Relaxed structures: Sc2ZrO

In Sc2ZrO, a fraction x of the O atoms was replaced by S. Every composition used one cell of 12 atoms with 3 of these sites, and the atoms and the lattice relaxed.

Sc2ZrO (started in Cmmm), relaxed in PBEsol (our DFT code):
{"group": "C2/m", "cell": {"a": 4.773, "b": 9.025, "c": 3.16, "beta": 90.01}, "sites": [["O", "2c", 0, 0, 0.5], ["Sc", "4g", 0, 0.1612, 0], ["Zr", "2d", 0, 0.5, 0.5]]}

Sc2ZrO (Cmmm), relaxed in r2SCAN+D3(BJ) (our DFT code):
{"group": "Cmmm", "cell": {"a": 4.819, "b": 9.06, "c": 3.173}, "sites": [["O", "2d", 0, 0, 0.5], ["Sc", "4i", 0, 0.1614, 0], ["Zr", "2c", 0, 0.5, 0.5]]}

Sc2ZrO (started in Cmmm), relaxed in mBEEF (VASP):
{"group": "C2/m", "cell": {"a": 4.866, "b": 9.142, "c": 3.197, "beta": 90.02}, "sites": [["O", "2c", 0, 0, 0.5], ["Sc", "4g", 0, 0.1617, 0], ["Zr", "2d", 0, 0.5, 0.5]]}

Sc2ZrO (started in Cmmm), relaxed in HSE06 (our DFT code):
{"group": "C2/m", "cell": {"a": 4.888, "b": 9.027, "c": 3.205, "beta": 90.03}, "sites": [["O", "2c", 0, 0, 0.5], ["Sc", "4g", 0, 0.1602, 0], ["Zr", "2d", 0, 0.5, 0.5]]}

Sc2ZrO (started in Cmmm), relaxed in LDA (SIESTA):
{"group": "C2/m", "cell": {"a": 4.726, "b": 8.928, "c": 3.121, "beta": 90.01}, "sites": [["O", "2c", 0, 0, 0.5], ["Sc", "4g", 0, 0.1627, 0], ["Zr", "2d", 0, 0.5, 0.5]]}

Sc6Zr3SO2 (C2/m), relaxed in PBEsol (our DFT code):
{"group": "C2/m", "cell": {"a": 8.132, "b": 9.229, "c": 5.877, "beta": 92.99}, "sites": [["O", "4i", 0.1646, 0.5, 0.6668], ["S", "2a", 0, 0, 0], ["Sc", "4h", 0, 0.3454, 0.5], ["Sc", "8j", 0.1812, 0.1736, 0.1902], ["Zr", "2b", 0, 0.5, 0], ["Zr", "4i", 0.1752, 0, 0.6604]]}

Sc6Zr3SO2 (C2/m), relaxed in r2SCAN+D3(BJ) (our DFT code):
{"group": "C2/m", "cell": {"a": 8.186, "b": 9.265, "c": 5.927, "beta": 93.14}, "sites": [["O", "4i", 0.1657, 0.5, 0.6652], ["S", "2a", 0, 0, 0], ["Sc", "4h", 0, 0.3457, 0.5], ["Sc", "8j", 0.1808, 0.1739, 0.1913], ["Zr", "2b", 0, 0.5, 0], ["Zr", "4i", 0.1746, 0, 0.6618]]}

Sc6Zr3SO2 (C2/m), relaxed in mBEEF (VASP):
{"group": "C2/m", "cell": {"a": 8.259, "b": 9.341, "c": 5.971, "beta": 93.06}, "sites": [["O", "4i", 0.1664, 0.5, 0.6635], ["S", "2a", 0, 0, 0], ["Sc", "4h", 0, 0.3455, 0.5], ["Sc", "8j", 0.181, 0.174, 0.1926], ["Zr", "2b", 0, 0.5, 0], ["Zr", "4i", 0.1749, 0, 0.6647]]}

Sc6Zr3SO2 (C2/m), relaxed in HSE06 (our DFT code):
{"group": "C2/m", "cell": {"a": 8.247, "b": 9.281, "c": 5.975, "beta": 93.32}, "sites": [["O", "4i", 0.1667, 0.5, 0.663], ["S", "2a", 0, 0, 0], ["Sc", "4h", 0, 0.3474, 0.5], ["Sc", "8j", 0.1809, 0.1727, 0.1936], ["Zr", "2b", 0, 0.5, 0], ["Zr", "4i", 0.1749, 0, 0.667]]}

Sc6Zr3SO2 (C2/m), relaxed in LDA (SIESTA):
{"group": "C2/m", "cell": {"a": 8.023, "b": 9.126, "c": 5.814, "beta": 93.26}, "sites": [["O", "4i", 0.1643, 0.5, 0.6687], ["S", "2a", 0, 0, 0], ["Sc", "4h", 0, 0.3437, 0.5], ["Sc", "8j", 0.181, 0.1761, 0.1897], ["Zr", "2b", 0, 0.5, 0], ["Zr", "4i", 0.1746, 0, 0.6573]]}

Sc6Zr3S2O (C2/m), relaxed in PBEsol (our DFT code):
{"group": "C2/m", "cell": {"a": 8.292, "b": 9.568, "c": 5.955, "beta": 93.22}, "sites": [["O", "2d", 0, 0.5, 0.5], ["S", "4i", 0.1632, 0, 0.1534], ["Sc", "4g", 0, 0.1961, 0], ["Sc", "8j", 0.158, 0.337, 0.6417], ["Zr", "2c", 0, 0, 0.5], ["Zr", "4i", 0.1496, 0.5, 0.1697]]}

Sc6Zr3S2O (C2/m), relaxed in r2SCAN+D3(BJ) (our DFT code):
{"group": "C2/m", "cell": {"a": 8.345, "b": 9.612, "c": 6.005, "beta": 93.26}, "sites": [["O", "2d", 0, 0.5, 0.5], ["S", "4i", 0.1623, 0, 0.1547], ["Sc", "4g", 0, 0.197, 0], ["Sc", "8j", 0.158, 0.3371, 0.6406], ["Zr", "2c", 0, 0, 0.5], ["Zr", "4i", 0.1499, 0.5, 0.1676]]}

Sc2ZrS (C2/m), relaxed in r2SCAN (our DFT code):
{"group": "C2/m", "cell": {"a": 5.153, "b": 9.907, "c": 3.366, "beta": 90.03}, "sites": [["S", "2c", 0, 0, 0.5], ["Sc", "4g", 0, 0.185, 0], ["Zr", "2d", 0, 0.5, 0.5]]}

Sc2ZrS (C2/m), relaxed in PBEsol (our DFT code):
{"group": "C2/m", "cell": {"a": 5.091, "b": 9.805, "c": 3.302, "beta": 90.08}, "sites": [["S", "2c", 0, 0, 0.5], ["Sc", "4g", 0, 0.1866, 0], ["Zr", "2d", 0, 0.5, 0.5]]}

Sc2ZrS (C2/m), relaxed in r2SCAN+D3(BJ) (our DFT code):
{"group": "C2/m", "cell": {"a": 5.127, "b": 9.846, "c": 3.335, "beta": 90.03}, "sites": [["S", "2c", 0, 0, 0.5], ["Sc", "4g", 0, 0.1863, 0], ["Zr", "2d", 0, 0.5, 0.5]]}

Sc2ZrS (C2/m), relaxed in LDA (SIESTA):
{"group": "C2/m", "cell": {"a": 5.045, "b": 9.691, "c": 3.254, "beta": 90.04}, "sites": [["S", "2c", 0, 0, 0.5], ["Sc", "4g", 0, 0.1889, 0], ["Zr", "2d", 0, 0.5, 0.5]]}
